Relaxed structures: Fm-3m Cu(111) on R3c Ag3AsS3(11-20)

10 cells of Cu(111) on 1 of Ag3AsS3(11-20), with [21-3] along [1-10-1]; the film is strained by +2.7% and −3.5% in the plane and +0.4% along its normal. The learned potential PET-MAD placed the film on the substrate, for up to three pairs of terminations. DFT then relaxed up to 6 Å on each side of the interface, with the rest of the substrate held and the rest of the film rigid, and the same atoms of each slab alone.

The slab of R3c Ag3AsS3(11-20) alone (30 Ag, 10 As and 30 S atoms), relaxed in r2SCAN+rVV10:
70
Lattice="6.8511 0 0 -3.0532 7.9772 0 0 0 40.32" pbc="T T F"
S 1.017 4.064 7.263
S 5.815 0.233 7.743
Ag -1.056 2.794 7.837
Ag -0.698 5.55 8.031
Ag 0.678 7.84 8.983
As 2.194 4.741 9.083
S 3.59 2.913 9.183
As 0.295 0.805 9.448
S -1.448 6.929 9.806
Ag -1.381 3.795 10.574
S 1.023 4.209 11.018
S 5.685 0.377 11.164
Ag 3.119 1.812 11.344
Ag 0.36 6.391 11.944
Ag 3.535 6.383 12.347
Ag -0.125 1.601 12.959
S 4.467 4.244 13.014
S 2.37 0.349 13.141
Ag 2.184 3.764 13.735
S 2.108 6.998 14.673
As 3.847 0.886 14.799
As -1.105 4.875 14.799
S 0.209 3.009 14.926
Ag -2.768 7.753 15.864
S 4.269 4.338 16.457
S 2.568 0.255 16.584
Ag 1.774 5.59 16.639
Ag 1.636 2.394 17.252
Ag 5.061 2.394 17.704
Ag -1.651 5.59 18.316
S 5.993 0.255 18.372
S 0.843 4.338 18.498
Ag 0.657 7.753 19.092
S 3.634 3.009 20.03
As 0.422 0.886 20.156
As 2.321 4.875 20.156
S -1.318 6.998 20.283
Ag -1.242 3.764 21.221
S 5.795 0.349 21.815
S 1.041 4.244 21.941
Ag 3.301 1.601 21.996
Ag 0.109 6.383 22.609
Ag 3.535 6.383 23.061
Ag -0.125 1.601 23.673
S 4.467 4.244 23.729
S 2.37 0.349 23.855
Ag 2.184 3.764 24.449
S 2.108 6.998 25.387
As 3.847 0.886 25.513
As -1.105 4.875 25.513
S 0.209 3.009 25.64
Ag -2.768 7.753 26.578
S 4.269 4.338 27.172
S 2.568 0.255 27.298
Ag 1.774 5.59 27.353
Ag 1.47 2.337 27.997
Ag 5.274 2.393 28.396
Ag -1.826 5.788 28.977
S 0.731 4.389 29.152
S 5.958 0.217 29.31
Ag 0.489 7.792 29.736
S 3.447 2.918 30.492
As 2.177 4.79 30.883
S -1.387 6.897 31.144
As 0.29 0.762 31.238
Ag -1.256 3.857 31.29
Ag 4.243 1.587 32.285
Ag 0.816 6.791 32.465
S 0.822 4.217 32.563
S 5.945 0.087 33.038

The strained slab of Fm-3m Cu(111) alone (60 Cu atoms), relaxed in r2SCAN+rVV10:
60
Lattice="6.8511 0 0 -3.0532 7.9772 0 0 0 24" pbc="T T F"
Cu 0.82 0.235 6.882
Cu 3.256 1.033 6.882
Cu 5.691 1.831 6.881
Cu 1.275 2.628 6.881
Cu 3.71 3.426 6.881
Cu -0.706 4.224 6.882
Cu 1.729 5.022 6.882
Cu 4.163 5.819 6.883
Cu -0.253 6.617 6.883
Cu 2.183 7.415 6.883
Cu 6.26 0.469 8.924
Cu 1.844 1.266 8.923
Cu 4.28 2.064 8.923
Cu -0.136 2.862 8.923
Cu 2.299 3.659 8.923
Cu 4.734 4.457 8.923
Cu 0.317 5.255 8.923
Cu 2.752 6.053 8.924
Cu -1.664 6.85 8.924
Cu 0.771 7.648 8.924
Cu 4.855 0.694 10.971
Cu 0.439 1.492 10.971
Cu 2.875 2.289 10.97
Cu 5.31 3.087 10.97
Cu 0.894 3.885 10.97
Cu 3.329 4.682 10.971
Cu -1.087 5.48 10.971
Cu 1.348 6.278 10.971
Cu 3.783 7.076 10.971
Cu -0.633 7.873 10.971
Cu 1.007 0.148 13.023
Cu 3.442 0.946 13.023
Cu 5.877 1.743 13.023
Cu 1.461 2.541 13.023
Cu 3.896 3.339 13.023
Cu -0.52 4.136 13.023
Cu 1.916 4.934 13.023
Cu 4.351 5.732 13.023
Cu -0.065 6.53 13.023
Cu 2.37 7.327 13.023
Cu 6.442 0.401 15.057
Cu 2.026 1.199 15.057
Cu 4.461 1.997 15.057
Cu 0.045 2.794 15.057
Cu 2.48 3.592 15.057
Cu 4.915 4.39 15.057
Cu 0.499 5.188 15.057
Cu 2.934 5.985 15.057
Cu -1.482 6.783 15.057
Cu 0.953 7.581 15.057
Cu 5.017 0.651 17.085
Cu 0.601 1.448 17.085
Cu 3.036 2.246 17.085
Cu 5.472 3.044 17.085
Cu 1.056 3.841 17.085
Cu 3.491 4.639 17.085
Cu -0.925 5.437 17.085
Cu 1.51 6.235 17.085
Cu 3.945 7.032 17.085
Cu -0.471 7.83 17.085
